Relaxed surfaces of Mn4Si7 (P-4c2)

Miller indices refer to the conventional cell with roughly a = 5.5 Å, c = 17.2 Å. A slab's termination, or an adsorbate's site, needn't be the most stable one. Unless it was free, the lattice is the bulk crystal's, which may come from another functional.

A (104) slab (64 Mn and 112 Si atoms), relaxed in PBEsol with the first 68 atoms held:
176
Lattice="5.4481 0 0 0 27.759 0 0 0 27.6571" pbc="T T F"
Si 0.869 0.476 11.524
Si 4.579 14.355 11.524
Mn 2.724 1.802 11.626
Mn 2.724 15.682 11.626
Mn 0 5.325 11.694
Mn 0 12.265 11.694
Mn 0 19.205 11.694
Mn 0 26.145 11.694
Mn 2.724 8.849 11.762
Mn 2.724 22.728 11.762
Si 3.563 3.927 11.949
Si 1.885 17.806 11.949
Mn 0 2.493 12.502
Si 0.848 7.38 12.541
Mn 2.724 12.887 12.481
Mn 0 16.373 12.502
Si 4.6 21.26 12.541
Mn 2.724 26.766 12.481
Mn 2.724 6.019 12.573
Mn 0 9.505 12.594
Mn 2.724 19.898 12.573
Mn 0 23.385 12.594
Si 3.633 10.84 12.818
Si 1.815 24.72 12.818
Si 4.36 0.514 13.022
Si 1.088 14.393 13.022
Si 1.256 4.258 13.384
Si 4.192 18.137 13.384
Si 3.702 7.951 13.618
Si 1.746 21.83 13.618
Si 0.869 11.614 13.687
Si 4.579 25.494 13.687
Si 1.885 1.622 13.768
Si 3.563 15.502 13.768
Si 4.6 5.671 13.889
Si 1.815 9.413 13.944
Si 0.848 19.551 13.889
Si 3.633 23.293 13.944
Si 4.36 13.062 14.073
Si 1.088 26.941 14.073
Si 4.192 2.941 14.424
Si 1.256 16.82 14.424
Si 1.746 6.586 14.695
Si 3.702 20.466 14.695
Si 4.579 10.078 14.899
Si 0.869 23.958 14.899
Mn 2.724 11.405 15.001
Mn 2.724 25.284 15.001
Mn 0 1.048 15.069
Mn 2.724 4.572 15.136
Mn 0 7.988 15.069
Mn 0 14.928 15.069
Mn 2.724 18.451 15.136
Mn 0 21.868 15.069
Si 1.885 13.529 15.324
Si 3.563 27.409 15.324
Mn 2.724 1.742 15.947
Si 0.848 3.103 15.916
Mn 2.724 8.61 15.856
Mn 0 12.096 15.877
Mn 2.724 15.621 15.947
Si 4.6 16.983 15.916
Mn 2.724 22.489 15.856
Mn 0 25.975 15.877
Mn 0 5.228 15.968
Mn 0 19.108 15.968
Si 3.633 6.563 16.193
Si 1.815 20.443 16.193
Si 1.12 0.801 7.26
Si 4.328 14.68 7.26
Si 4.078 4.321 7.358
Si 1.37 18.201 7.358
Si 1.582 8.011 7.751
Si 4.254 11.504 7.794
Si 3.866 21.89 7.751
Si 1.194 25.384 7.794
Si 3.808 1.273 7.935
Si 1.64 15.153 7.935
Si 1.114 4.682 8.085
Si 4.334 18.562 8.085
Mn 0.09 2.677 8.345
Mn 2.845 6.067 8.313
Mn 5.359 16.557 8.345
Mn 2.603 19.946 8.313
Mn 0.035 9.609 8.403
Mn 2.763 13.181 8.352
Mn 5.413 23.489 8.403
Mn 2.685 27.061 8.352
Si 3.772 8.15 8.623
Si 1.676 22.03 8.623
Si 0.952 11.679 8.901
Si 4.496 25.558 8.901
Mn 0.106 6.758 9.125
Mn 5.342 20.638 9.125
Mn 2.823 3.305 9.151
Mn 2.752 10.244 9.162
Mn 5.441 13.789 9.204
Mn 2.625 17.184 9.151
Mn 2.696 24.124 9.162
Mn 0.007 27.668 9.204
Si 1.874 1.261 9.476
Si 3.574 15.14 9.476
Si 4.473 4.784 9.679
Si 0.975 18.663 9.679
Si 1.149 8.559 10.168
Si 3.722 12.268 10.207
Si 4.299 22.439 10.168
Si 1.726 26.148 10.207
Si 4.59 2.011 10.299
Si 0.858 15.891 10.299
Si 1.927 5.823 10.377
Si 3.521 19.702 10.377
Si 4.615 10.04 10.518
Si 0.833 23.919 10.518
Si 1.782 13.668 10.562
Si 3.666 27.548 10.562
Si 1.113 3.446 10.685
Si 4.335 17.325 10.685
Si 4.164 7.179 10.998
Si 1.284 21.058 10.998
Si 1.764 10.895 11.247
Si 3.684 24.775 11.247
Si 1.053 10.072 16.438
Si 4.395 23.952 16.438
Si 4.189 13.875 16.819
Si 1.259 27.755 16.819
Si 3.754 3.665 16.983
Si 1.694 17.544 16.983
Si 0.894 7.333 17.072
Si 3.562 11.105 17.13
Si 4.554 21.212 17.072
Si 1.886 24.985 17.13
Si 4.638 1.399 17.288
Si 1.838 5.112 17.336
Si 0.81 15.278 17.288
Si 3.61 18.992 17.336
Si 4.373 8.746 17.435
Si 1.075 22.626 17.435
Si 1.403 12.428 17.617
Si 4.045 26.307 17.617
Si 1.87 2.3 18.054
Si 3.578 16.179 18.054
Si 4.621 5.768 18.2
Si 0.827 19.647 18.2
Mn 0.102 3.693 18.375
Mn 2.716 7.144 18.411
Mn 5.346 17.573 18.375
Mn 2.732 21.023 18.411
Mn 2.848 0.295 18.537
Mn 5.398 10.675 18.467
Mn 2.6 14.175 18.537
Mn 0.05 24.554 18.467
Si 1.727 9.239 18.886
Si 3.721 23.119 18.886
Si 4.361 12.769 19.239
Si 1.087 26.649 19.239
Mn 0.149 0.971 19.303
Mn 2.801 4.376 19.276
Mn 5.379 7.745 19.256
Mn 2.659 11.326 19.256
Mn 5.299 14.851 19.303
Mn 2.647 18.255 19.276
Mn 0.069 21.624 19.256
Mn 2.789 25.205 19.256
Si 3.874 2.383 19.626
Si 1.575 16.262 19.626
Si 1.104 5.806 19.737
Si 4.344 19.685 19.737
Si 3.919 9.438 19.876
Si 1.529 23.317 19.876
Si 1.175 12.969 20.003
Si 4.273 26.849 20.003
Si 1.217 2.823 20.306
Si 4.231 16.703 20.306
Si 3.78 6.31 20.369
Si 1.668 20.19 20.369

A (112) slab (48 Mn and 84 Si atoms), relaxed in PBEsol:
132
Lattice="7.7047 0 0 0 18.842 0 0 0 24.8267" pbc="T T F"
Si 3.48 14.025 7.324
Mn 0.032 7.695 7.35
Si 0.487 13.78 7.541
Si 7.639 5.329 7.588
Si 1.985 6.53 7.574
Mn 5.793 13.772 7.614
Si 0.044 2.753 7.792
Si 1.307 9.671 7.768
Si 2.112 1.577 7.944
Mn 1.878 4.148 7.934
Si 6.032 9.138 7.96
Mn 3.763 9.819 8.061
Mn 0.068 0.472 8.232
Si 1.651 17.715 8.183
Si 7.21 15.94 8.307
Mn 1.954 15.467 8.373
Si 5.155 11.709 8.476
Mn 5.808 6.106 8.612
Si 4.54 15.705 8.587
Si 3.788 4.993 8.74
Si 2.525 11.8 8.67
Si 5.729 3.715 8.832
Mn 0.06 11.917 8.809
Si 5.635 1.021 8.911
Si 4.204 7.729 8.934
Mn 3.861 2.488 9.064
Si 3.742 18.306 9.249
Mn 1.915 8.039 9.406
Mn 5.831 17.512 9.38
Si 7.257 7.582 9.556
Mn 3.802 13.667 9.648
Si 6.388 13.973 9.705
Si 1.33 13.795 9.835
Mn 7.678 4.179 9.851
Si 1.678 5.761 9.982
Si 0.562 9.983 10.042
Si 7.677 1.782 10.127
Si 1.976 3.127 10.092
Si 3.173 9.95 10.209
Mn 5.78 10.077 10.187
Mn 1.953 0.626 10.251
Si 0.202 17.984 10.278
Si 2.458 16.166 10.491
Mn 0.044 15.674 10.626
Mn 3.863 6.3 10.76
Si 6.106 5.551 10.865
Mn 1.945 11.904 11
Si 4.528 11.961 10.993
Si 7.071 12.018 10.983
Mn 5.795 2.472 11.121
Si 3.856 1.32 11.244
Si 4.047 3.972 11.184
Si 5.443 16.044 11.207
Si 5.168 8.17 11.377
Si 5.862 18.818 11.365
Si 2.491 8.051 11.628
Mn 0.002 8.343 11.632
Mn 3.872 17.721 11.552
Si 3.342 14.216 11.827
Mn 5.777 13.837 11.881
Mn 1.935 4.493 12.032
Si 7.506 3.564 12.176
Si 0.502 14.108 12.294
Mn 0.028 0.772 12.413
Si 1.844 2.128 12.431
Si 1.269 10.193 12.413
Mn 3.858 10.193 12.413
Si 6.404 10.193 12.413
Si 1.844 18.258 12.395
Si 0.502 6.279 12.533
Si 7.506 16.822 12.651
Mn 1.935 15.894 12.795
Mn 5.777 6.549 12.945
Si 3.342 6.171 13
Mn 0.002 12.043 13.195
Si 2.491 12.336 13.198
Mn 3.872 2.665 13.275
Si 5.168 12.216 13.45
Si 5.862 1.568 13.462
Si 3.856 0.224 13.582
Si 5.443 4.343 13.62
Si 4.047 16.415 13.643
Mn 5.795 17.914 13.705
Si 4.528 8.426 13.834
Si 7.071 8.369 13.844
Mn 1.945 8.482 13.827
Si 6.106 14.836 13.962
Mn 3.863 14.087 14.067
Mn 0.044 4.713 14.201
Si 2.458 4.221 14.336
Si 0.202 2.403 14.549
Mn 1.953 0.919 14.575
Mn 5.78 10.309 14.64
Si 3.173 10.436 14.618
Si 1.976 17.26 14.735
Si 7.677 18.605 14.7
Si 0.562 10.404 14.785
Si 1.678 14.625 14.845
Si 1.33 6.591 14.992
Mn 7.678 16.208 14.976
Si 6.388 6.414 15.122
Mn 3.802 6.72 15.178
Si 7.257 12.804 15.27
Mn 5.831 2.875 15.447
Mn 1.915 12.348 15.42
Si 3.742 2.08 15.577
Mn 3.861 17.898 15.763
Si 5.635 0.524 15.916
Si 4.204 12.657 15.893
Mn 0.06 8.47 16.017
Si 5.729 16.672 15.994
Si 3.788 15.394 16.086
Si 4.54 4.681 16.24
Si 2.525 8.587 16.157
Mn 5.808 14.281 16.215
Si 5.155 8.677 16.351
Si 7.21 4.447 16.52
Mn 1.954 4.92 16.454
Mn 0.068 1.072 16.595
Si 1.651 2.672 16.643
Mn 3.763 10.568 16.766
Si 6.032 11.249 16.867
Mn 1.878 16.239 16.892
Si 2.112 18.81 16.883
Si 0.044 17.634 17.035
Si 1.307 10.716 17.058
Mn 5.793 6.614 17.213
Si 7.639 15.058 17.239
Si 0.487 6.607 17.286
Si 1.985 13.857 17.253
Si 3.48 6.361 17.503
Mn 0.032 12.692 17.476

A (104) slab (64 Mn and 112 Si atoms), relaxed in PBEsol with the first 70 atoms held:
176
Lattice="5.4481 0 0 0 27.759 0 0 0 27.7788" pbc="T T F"
Si 1.746 2.309 11.442
Si 3.702 16.189 11.442
Si 4.579 5.801 11.646
Si 0.869 19.681 11.646
Mn 2.724 7.128 11.748
Mn 2.724 21.007 11.748
Mn 0 3.711 11.816
Mn 0 10.651 11.816
Mn 0 17.591 11.816
Mn 0 24.53 11.816
Mn 2.724 0.295 11.883
Mn 2.724 14.174 11.883
Si 1.885 9.252 12.071
Si 3.563 23.132 12.071
Mn 2.724 4.333 12.603
Mn 0 7.819 12.624
Mn 2.724 18.212 12.603
Mn 0 21.698 12.624
Mn 0 0.951 12.715
Mn 2.724 11.344 12.694
Si 4.6 12.706 12.663
Mn 0 14.831 12.715
Mn 2.724 25.224 12.694
Si 0.848 26.585 12.663
Si 3.633 2.286 12.94
Si 1.815 16.166 12.94
Si 1.088 5.839 13.144
Si 4.36 19.719 13.144
Si 4.192 9.583 13.506
Si 1.256 23.463 13.506
Si 1.746 13.276 13.74
Si 3.702 27.156 13.74
Si 0.869 3.06 13.809
Si 4.579 16.94 13.809
Si 3.563 6.948 13.889
Si 1.885 20.827 13.889
Si 0.848 10.997 14.011
Si 4.6 24.876 14.011
Si 1.815 0.859 14.066
Si 3.633 14.739 14.066
Si 4.36 4.508 14.194
Si 1.088 18.387 14.194
Si 1.256 8.266 14.545
Si 4.192 22.146 14.545
Si 3.702 11.912 14.816
Si 1.746 25.791 14.816
Si 4.579 1.524 15.021
Si 0.869 15.404 15.021
Mn 2.724 2.851 15.122
Mn 2.724 16.73 15.122
Mn 0 6.374 15.19
Mn 0 13.314 15.19
Mn 0 20.253 15.19
Mn 0 27.193 15.19
Mn 2.724 9.897 15.258
Mn 2.724 23.777 15.258
Si 1.885 4.975 15.446
Si 3.563 18.855 15.446
Mn 2.724 0.055 15.978
Mn 0 3.542 15.999
Si 4.6 8.429 16.037
Mn 2.724 13.935 15.978
Mn 0 17.421 15.999
Si 0.848 22.308 16.037
Mn 2.724 7.067 16.069
Mn 0 10.554 16.09
Mn 2.724 20.947 16.069
Mn 0 24.433 16.09
Si 1.815 11.889 16.315
Si 3.633 25.768 16.315
Si 1.732 2.501 7.32
Si 4.337 6.054 7.376
Si 1.108 19.986 7.39
Si 1.343 9.646 7.473
Si 4.065 23.527 7.471
Si 1.568 27.198 7.833
Si 4.259 2.944 7.897
Si 3.867 13.337 7.872
Si 1.19 16.836 7.934
Si 1.6 6.537 8.057
Si 3.822 20.472 8.056
Si 4.325 10 8.208
Si 1.124 23.894 8.179
Mn 2.677 4.499 8.444
Mn 2.596 11.387 8.439
Mn 2.854 25.298 8.417
Mn 0.103 1.123 8.471
Mn 5.334 7.982 8.467
Mn 5.415 14.937 8.53
Mn 2.695 18.505 8.486
Mn 0.092 21.891 8.469
Si 3.811 27.393 8.61
Si 1.674 13.476 8.733
Si 4.51 16.996 9.1
Mn 2.607 8.606 9.248
Mn 5.34 12.081 9.243
Mn 0.107 25.976 9.23
Mn 2.744 1.716 9.31
Mn 2.702 15.564 9.298
Mn 0.014 19.118 9.336
Mn 2.826 22.531 9.276
Si 0.801 3.128 9.438
Mn 5.377 5.234 9.364
Si 3.55 6.581 9.585
Si 1.883 20.473 9.595
Si 0.981 10.111 9.8
Si 4.506 23.979 9.788
Si 4.297 13.886 10.284
Si 1.747 17.584 10.346
Si 1.169 27.755 10.269
Si 3.668 3.688 10.362
Si 0.843 7.358 10.421
Si 4.592 21.219 10.422
Si 3.525 11.18 10.501
Si 1.926 25.005 10.486
Si 4.572 1.39 10.643
Si 0.842 15.354 10.64
Si 1.775 5.157 10.691
Si 3.665 19.002 10.686
Si 4.314 8.774 10.803
Si 1.114 22.648 10.809
Si 1.283 12.502 11.115
Si 4.119 26.36 11.063
Si 4.393 15.408 16.54
Si 1.054 1.519 16.561
Si 4.205 5.325 16.947
Si 1.258 19.208 16.94
Si 1.707 9.022 17.101
Si 3.756 22.872 17.103
Si 4.585 12.616 17.197
Si 1.88 16.457 17.247
Si 0.894 26.537 17.193
Si 3.563 2.557 17.251
Si 0.817 6.754 17.406
Si 4.637 20.607 17.411
Si 3.642 10.434 17.46
Si 1.057 14.086 17.523
Si 1.838 24.318 17.457
Si 4.373 0.193 17.556
Si 1.397 3.877 17.74
Si 4.04 17.763 17.732
Si 3.585 7.631 18.171
Si 1.869 21.512 18.175
Si 4.621 24.975 18.32
Mn 5.404 9.008 18.502
Mn 2.729 12.511 18.534
Mn 0.103 22.903 18.496
Mn 2.716 26.349 18.531
Mn 5.398 2.114 18.587
Mn 2.608 5.61 18.649
Si 0.904 11.115 18.605
Mn 0.051 16.02 18.572
Mn 2.847 19.513 18.656
Si 3.698 14.606 18.908
Si 1.729 0.682 19.002
Mn 2.706 9.601 19.335
Mn 5.424 13.149 19.303
Si 1.086 18.107 19.349
Mn 2.661 2.765 19.375
Si 4.363 4.203 19.36
Mn 5.309 6.272 19.415
Mn 2.784 16.671 19.359
Mn 0.15 20.188 19.426
Mn 2.801 23.585 19.398
Mn 5.379 26.949 19.377
Si 1.581 7.674 19.733
Si 3.872 21.594 19.747
Si 4.271 11.204 19.843
Si 1.549 14.726 19.933
Si 1.102 25.011 19.858
Si 3.919 0.88 19.999
Si 1.181 4.401 20.123
Si 4.276 18.302 20.111
Si 4.226 8.097 20.418
Si 1.219 22.035 20.429
Si 3.78 25.517 20.49

A (110) slab (48 Mn and 84 Si atoms), relaxed in PBEsol with the first 44 atoms held:
132
Lattice="7.7047 0 0 0 17.1947 0 0 0 25.172" pbc="T T F"
Si 5.856 3.137 10.992
Si 1.849 5.46 10.992
Si 2.221 0.666 11.168
Si 5.483 7.932 11.168
Si 1.369 10.535 11.443
Si 6.335 15.257 11.443
Mn 0 0 11.613
Mn 3.852 2.236 11.613
Mn 0 4.299 11.613
Mn 3.852 6.362 11.613
Mn 0 8.597 11.613
Mn 3.852 10.833 11.613
Mn 0 12.896 11.613
Si 2.567 12.896 11.613
Si 5.138 12.896 11.613
Mn 3.852 14.959 11.613
Si 6.335 10.535 11.782
Si 1.369 15.257 11.782
Si 5.483 0.666 12.057
Si 2.221 7.932 12.057
Si 1.849 3.137 12.233
Si 5.856 5.46 12.233
Si 3.852 4.299 12.898
Si 7.535 1.938 12.982
Si 0.17 6.66 12.982
Si 4.297 9.263 13.244
Si 3.408 16.529 13.244
Mn 1.926 1.12 13.539
Mn 5.779 3.296 13.539
Mn 1.926 5.302 13.539
Mn 5.779 7.478 13.539
Mn 1.926 9.717 13.539
Si 0.62 11.734 13.462
Mn 5.779 11.893 13.539
Mn 1.926 13.899 13.539
Si 7.085 14.058 13.462
Mn 5.779 16.075 13.539
Si 3.232 11.734 13.616
Si 4.473 14.058 13.616
Si 7.26 9.263 13.834
Si 0.445 16.529 13.834
Si 4.022 1.938 14.096
Si 3.682 6.66 14.096
Si 0 4.299 14.18
Si 2.02 3.093 7.34
Si 5.684 5.504 7.34
Si 6.205 0.338 7.516
Si 1.5 8.26 7.516
Si 5.223 10.609 7.534
Si 2.482 15.183 7.534
Si 1.326 12.859 7.552
Si 6.378 12.933 7.552
Si 2.538 10.71 7.724
Si 5.167 15.082 7.724
Mn 3.825 8.69 7.826
Mn 0.051 10.826 7.762
Mn 3.852 12.896 7.755
Mn 7.653 14.966 7.762
Mn 3.88 17.102 7.826
Mn 0.056 2.089 7.898
Mn 7.649 6.508 7.898
Mn 3.852 4.299 7.994
Si 1.688 0.559 8.188
Si 6.016 8.039 8.188
Si 5.722 3.039 8.314
Si 1.983 5.559 8.314
Si 0 4.299 8.798
Si 3.685 1.966 9.064
Si 4.019 6.632 9.064
Si 0.437 9.329 9.437
Si 7.268 16.463 9.437
Si 4.486 11.751 9.582
Si 3.219 14.041 9.582
Mn 5.764 1.083 9.747
Mn 1.941 7.514 9.747
Mn 5.771 9.765 9.705
Si 7.051 11.785 9.692
Mn 1.914 11.896 9.667
Mn 5.791 13.896 9.667
Si 0.653 14.007 9.692
Mn 1.934 16.027 9.705
Mn 1.895 3.311 9.779
Mn 5.81 5.286 9.779
Si 3.345 9.363 9.933
Si 4.36 16.429 9.933
Si 0.16 1.93 10.255
Si 7.545 6.668 10.255
Si 3.852 4.299 10.35
Si 2 3.139 14.813
Si 5.705 5.458 14.813
Si 6.061 0.66 14.995
Si 1.644 7.938 14.995
Si 5.16 10.614 15.349
Si 2.545 15.178 15.349
Mn 7.67 2.242 15.386
Mn 3.852 4.299 15.359
Mn 0.034 6.355 15.386
Mn 3.849 8.645 15.428
Mn 3.856 17.147 15.428
Mn 7.687 10.872 15.465
Si 1.267 12.912 15.527
Mn 3.852 12.896 15.479
Si 6.438 12.88 15.527
Mn 0.018 14.92 15.465
Si 2.45 10.573 15.621
Si 5.254 15.219 15.621
Si 1.685 0.754 15.973
Si 6.02 7.843 15.973
Si 5.689 3.15 16.271
Si 2.016 5.448 16.271
Si 0 4.299 16.78
Si 3.741 1.796 16.918
Si 3.964 6.801 16.918
Si 0.345 9.31 17.126
Si 7.359 16.482 17.126
Mn 1.953 3.155 17.174
Mn 5.752 5.442 17.174
Mn 5.836 0.981 17.281
Mn 1.869 7.616 17.281
Mn 5.756 9.754 17.347
Mn 1.949 16.039 17.347
Mn 1.974 11.877 17.404
Mn 5.73 13.915 17.404
Si 4.476 11.831 17.509
Si 3.228 13.961 17.509
Si 3.308 9.502 17.605
Si 7.128 11.719 17.619
Si 0.576 14.073 17.619
Si 4.397 16.29 17.605
Si 0.16 1.871 17.794
Si 3.852 4.299 17.813
Si 7.544 6.727 17.794

A (111) slab (48 Mn and 84 Si atoms), relaxed in PBEsol with the first 51 atoms held:
132
Lattice="7.7047 0 0 3.8524 17.621 0 0 0 26.3817" pbc="T T F"
Si 8.149 7.84 11.002
Mn 3.852 15.937 11.144
Si 5.856 1.512 11.225
Si 7.535 5.113 11.264
Mn 5.779 8.219 11.389
Mn 3.852 0.497 11.633
Si 3.408 7.711 11.577
Si 1.849 3.779 11.733
Si 9.336 16.489 11.723
Si 4.473 10.204 11.754
Si 7.085 10.17 11.905
Mn 9.631 10.342 11.864
Mn 7.705 2.51 12.084
Mn 5.779 12.3 12.303
Si 3.232 12.471 12.262
Si 1.849 1.241 12.435
Si 5.483 6.153 12.444
Si 8.325 12.437 12.413
Mn 3.852 4.523 12.535
Si 7.26 14.93 12.59
Mn 9.631 14.423 12.779
Si 5.856 3.508 12.943
Si 11.387 17.528 12.904
Mn 7.705 6.705 13.024
Si 4.297 14.801 13.166
Si 3.852 2.229 13.338
Si 2.221 5.958 13.312
Si 9.074 8.633 13.281
Mn 5.779 16.608 13.268
Mn 3.852 8.886 13.512
Si 6.335 8.559 13.613
Mn 5.779 1.11 13.744
Si 7.875 4.515 13.936
Si 2.567 10.9 13.963
Si 5.138 10.9 13.963
Mn 7.705 10.9 13.963
Si 7.875 17.285 13.99
Mn 1.926 3.068 14.183
Si 6.335 13.241 14.314
Mn 3.852 12.913 14.414
Si 7.705 1.949 14.589
Si 9.074 13.166 14.645
Si 9.926 15.841 14.615
Mn 5.779 5.191 14.658
Si 4.297 6.998 14.761
Mn 7.705 15.094 14.903
Si 2.003 0.67 14.984
Si 3.682 4.271 15.023
Mn 1.926 7.376 15.148
Si 7.26 6.869 15.337
Mn 3.852 17.276 15.392
Mn 5.741 6.833 7.377
Si 4.38 8.848 7.379
Si 3.8 5.694 7.711
Mn 9.665 9.092 7.686
Si 8.263 11.039 7.845
Si 7.424 8.275 7.92
Si 5.859 4.518 7.971
Si 3.216 11.156 7.984
Mn 5.693 11.211 8.082
Si 4.451 13.247 8.445
Si 7.137 13.356 8.363
Mn 9.655 13.197 8.54
Mn 3.904 3.444 8.569
Si 5.671 1.98 8.722
Si 1.669 7.025 8.772
Si 11.002 15.55 8.845
Mn 7.678 5.48 8.881
Mn 5.773 15.224 9.018
Si 3.608 0.713 9.22
Si 1.941 4.35 9.16
Mn 3.836 7.529 9.305
Si 8.126 15.599 9.259
Si 7.705 3.117 9.486
Si 5.308 9.473 9.504
Mn 9.598 17.423 9.546
Si 5.983 6.714 9.679
Mn 7.718 9.752 9.75
Si 2.576 9.515 9.816
Mn 1.904 2.02 10.024
Si 8.966 11.746 10.133
Si 6.43 11.77 10.144
Si 0.182 0.501 10.211
Si 3.968 5.286 10.202
Mn 3.845 11.762 10.194
Mn 5.796 3.886 10.471
Mn 7.687 13.745 10.642
Si 10.165 14.056 10.564
Si 5.146 13.941 10.793
Si 3.856 2.774 10.864
Mn 1.922 6.042 10.941
Si 6.121 16.575 10.868
Si 5.711 2.971 15.479
Si 5.471 15.633 15.516
Si 8.349 9.381 15.587
Mn 5.791 9.498 15.633
Si 3.226 9.313 15.688
Mn 3.834 1.711 15.799
Si 5.732 0.462 16.138
Mn 9.641 11.423 16.065
Si 7.091 11.604 16.073
Si 1.672 5.277 16.197
Si 4.498 11.556 16.193
Mn 7.719 3.678 16.277
Si 3.273 13.91 16.392
Mn 5.761 13.545 16.522
Si 7.587 16.74 16.521
Mn 3.861 5.879 16.74
Si 1.956 2.614 16.786
Mn 9.66 15.818 16.943
Si 6.115 5.214 17.017
Si 7.726 1.385 17.177
Si 5.2 7.842 17.216
Si 7.989 14.158 17.172
Mn 7.665 8.046 17.284
Mn 1.938 0.145 17.375
Si 2.489 7.755 17.443
Si 4.021 3.722 17.536
Mn 3.862 10.024 17.723
Si 3.997 16.384 17.702
Mn 5.7 2.201 17.753
Si 6.365 9.98 17.865
Si 9.06 10.043 17.899
Mn 7.739 12.043 18.182
Si 10.166 12.251 18.213
Si 3.731 1.129 18.309
Si 5.928 15.135 18.305
Si 5.218 12.229 18.427
Si 5.8 0.008 18.625
Mn 3.839 14.163 18.568
Mn 7.764 16.344 18.804
Si 9.483 14.907 19.171

A (111) slab (48 Mn and 84 Si atoms), relaxed in PBEsol with the first 51 atoms held:
132
Lattice="7.7047 0 0 3.8524 17.621 0 0 0 26.3817" pbc="T T F"
Si 8.149 7.84 11.002
Mn 3.852 15.937 11.144
Si 5.856 1.512 11.225
Si 7.535 5.113 11.264
Mn 5.779 8.219 11.389
Mn 3.852 0.497 11.633
Si 3.408 7.711 11.577
Si 1.849 3.779 11.733
Si 9.336 16.489 11.723
Si 4.473 10.204 11.754
Si 7.085 10.17 11.905
Mn 9.631 10.342 11.864
Mn 7.705 2.51 12.084
Mn 5.779 12.3 12.303
Si 3.232 12.471 12.262
Si 1.849 1.241 12.435
Si 5.483 6.153 12.444
Si 8.325 12.437 12.413
Mn 3.852 4.523 12.535
Si 7.26 14.93 12.59
Mn 9.631 14.423 12.779
Si 5.856 3.508 12.943
Si 11.387 17.528 12.904
Mn 7.705 6.705 13.024
Si 4.297 14.801 13.166
Si 3.852 2.229 13.338
Si 2.221 5.958 13.312
Si 9.074 8.633 13.281
Mn 5.779 16.608 13.268
Mn 3.852 8.886 13.512
Si 6.335 8.559 13.613
Mn 5.779 1.11 13.744
Si 7.875 4.515 13.936
Si 2.567 10.9 13.963
Si 5.138 10.9 13.963
Mn 7.705 10.9 13.963
Si 7.875 17.285 13.99
Mn 1.926 3.068 14.183
Si 6.335 13.241 14.314
Mn 3.852 12.913 14.414
Si 7.705 1.949 14.589
Si 9.074 13.166 14.645
Si 9.926 15.841 14.615
Mn 5.779 5.191 14.658
Si 4.297 6.998 14.761
Mn 7.705 15.094 14.903
Si 2.003 0.67 14.984
Si 3.682 4.271 15.023
Mn 1.926 7.376 15.148
Si 7.26 6.869 15.337
Mn 3.852 17.276 15.392
Mn 5.733 6.845 7.377
Si 4.387 8.874 7.386
Si 3.799 5.691 7.705
Mn 9.659 9.096 7.694
Si 8.272 11.051 7.846
Si 7.429 8.268 7.928
Si 5.865 4.522 7.975
Si 3.209 11.168 7.976
Mn 5.689 11.203 8.086
Si 7.134 13.359 8.349
Si 4.459 13.247 8.433
Mn 9.656 13.2 8.547
Mn 3.914 3.449 8.571
Si 5.672 1.971 8.72
Si 1.674 7.014 8.757
Si 10.995 15.543 8.84
Mn 7.679 5.48 8.891
Mn 5.776 15.221 9.024
Si 3.599 0.693 9.225
Si 1.942 4.344 9.157
Si 8.137 15.586 9.239
Mn 3.837 7.528 9.302
Si 7.704 3.11 9.472
Si 5.31 9.475 9.509
Mn 9.596 17.419 9.553
Si 5.984 6.719 9.675
Si 2.576 9.516 9.814
Mn 7.722 9.752 9.752
Mn 1.901 2.015 10.03
Si 8.966 11.75 10.134
Si 6.433 11.772 10.141
Si 0.18 0.495 10.203
Si 3.97 5.287 10.199
Mn 3.845 11.762 10.193
Mn 5.798 3.884 10.471
Mn 7.686 13.747 10.642
Si 10.167 14.058 10.565
Si 5.147 13.942 10.792
Si 3.855 2.771 10.86
Mn 1.922 6.042 10.941
Si 6.123 16.576 10.865
Si 5.71 2.98 15.495
Si 5.482 15.649 15.535
Si 8.347 9.378 15.591
Mn 5.791 9.496 15.634
Si 3.219 9.308 15.691
Mn 3.835 1.707 15.794
Si 5.736 0.465 16.142
Mn 9.638 11.418 16.064
Si 7.087 11.602 16.073
Si 1.672 5.287 16.214
Si 4.492 11.555 16.193
Mn 7.721 3.682 16.275
Si 3.293 13.936 16.382
Mn 5.761 13.545 16.521
Si 7.594 16.747 16.519
Mn 3.865 5.885 16.732
Si 1.965 2.624 16.799
Mn 9.66 15.821 16.942
Si 6.16 5.301 17.015
Si 7.729 1.395 17.181
Si 5.18 7.854 17.235
Si 7.986 14.168 17.191
Mn 7.651 8.036 17.276
Mn 1.936 0.137 17.365
Si 4.036 3.732 17.535
Si 2.482 7.741 17.452
Mn 3.861 10.022 17.721
Si 3.989 16.396 17.728
Mn 5.694 2.189 17.759
Si 6.367 9.973 17.876
Si 9.057 10.035 17.909
Mn 7.74 12.042 18.172
Si 10.16 12.257 18.205
Si 3.721 1.127 18.308
Si 5.92 15.143 18.311
Si 5.212 12.216 18.427
Si 5.797 0.011 18.631
Mn 3.841 14.157 18.559
Mn 7.774 16.327 18.798
Si 9.505 14.917 19.187
